Relaxed crystal structures

ZrIn4 (Cmmm), relaxed in r2SCAN:
{"group": "Cmmm", "cell": {"a": 4.368, "b": 24.271, "c": 4.388}, "sites": [["Zr", "4i", 0, 0.0918, 0], ["In", "4j", 0, 0.4033, 0.5], ["In", "2b", 0.5, 0, 0], ["In", "2d", 0, 0, 0.5], ["In", "4i", 0, 0.3096, 0], ["In", "4j", 0, 0.2002, 0.5]]}

ZrIn4 (Cmcm), relaxed in r2SCAN:
{"group": "Cmcm", "cell": {"a": 4.313, "b": 24.39, "c": 4.366}, "sites": [["Zr", "4c", 0, 0.1484, 0.25], ["In", "4c", 0, 0.3462, 0.25], ["In", "4c", 0, 0.7502, 0.25], ["In", "4c", 0, 0.5482, 0.25], ["In", "4c", 0, 0.9421, 0.25]]}

MgZr2In5 (I4/mmm), relaxed in r2SCAN:
{"group": "I4/mmm", "cell": {"a": 6.321, "c": 8.754}, "sites": [["Mg", "2a", 0, 0, 0], ["In", "2b", 0, 0, 0.5], ["Zr", "4c", 0, 0.5, 0], ["In", "8f", 0.25, 0.25, 0.25]]}

MgZr2In4Sn (I4/mmm), relaxed in r2SCAN:
{"group": "I4/mmm", "cell": {"a": 6.336, "c": 8.855}, "sites": [["Mg", "2a", 0, 0, 0], ["Sn", "2b", 0, 0, 0.5], ["Zr", "4c", 0, 0.5, 0], ["In", "8f", 0.25, 0.25, 0.25]]}

MgZr2In7 (P4/mmm), relaxed in r2SCAN:
{"group": "P4/mmm", "cell": {"a": 4.44, "c": 22.745}, "sites": [["Mg", "1a", 0, 0, 0], ["Mg", "1c", 0.5, 0.5, 0], ["In", "4i", 0, 0.5, 0.098], ["Zr", "2g", 0, 0, 0.2059], ["In", "2h", 0.5, 0.5, 0.1992], ["In", "4i", 0, 0.5, 0.3015], ["Zr", "2g", 0, 0, 0.4015], ["In", "2h", 0.5, 0.5, 0.4004], ["In", "2e", 0, 0.5, 0.5]]}

MgZr2In7 (P4/m), relaxed in r2SCAN:
{"group": "P4/m", "cell": {"a": 10.077, "c": 4.413}, "sites": [["Mg", "1a", 0, 0, 0], ["Mg", "1c", 0.5, 0.5, 0], ["Zr", "4j", 0.1963, 0.4006, 0], ["In", "4j", 0.2976, 0.102, 0], ["In", "2f", 0, 0.5, 0.5], ["In", "4k", 0.0987, 0.1976, 0.5], ["In", "4k", 0.4018, 0.3079, 0.5]]}

Mg3Zr4In13 (P4/m), relaxed in r2SCAN:
{"group": "P4/m", "cell": {"a": 10.005, "c": 4.44}, "sites": [["Mg", "1a", 0, 0, 0], ["In", "1c", 0.5, 0.5, 0], ["Zr", "4j", 0.2138, 0.3943, 0], ["In", "4j", 0.308, 0.0907, 0], ["Mg", "2f", 0, 0.5, 0.5], ["In", "4k", 0.1003, 0.2008, 0.5], ["In", "4k", 0.4055, 0.2925, 0.5]]}

MgZrIn2 (P4/mmm), relaxed in r2SCAN:
{"group": "P4/mmm", "cell": {"a": 3.161, "c": 8.872}, "sites": [["Zr", "1a", 0, 0, 0], ["Mg", "1b", 0, 0, 0.5], ["In", "2h", 0.5, 0.5, 0.2499]]}

MgZrIn3 (P4/mmm), relaxed in r2SCAN:
{"group": "P4/mmm", "cell": {"a": 4.457, "c": 22.17}, "sites": [["Mg", "1a", 0, 0, 0], ["Mg", "1c", 0.5, 0.5, 0], ["In", "4i", 0, 0.5, 0.1007], ["Zr", "2g", 0, 0, 0.2038], ["Mg", "2h", 0.5, 0.5, 0.1974], ["In", "4i", 0, 0.5, 0.2967], ["Zr", "2g", 0, 0, 0.3998], ["In", "2h", 0.5, 0.5, 0.3978], ["In", "2e", 0, 0.5, 0.5]]}
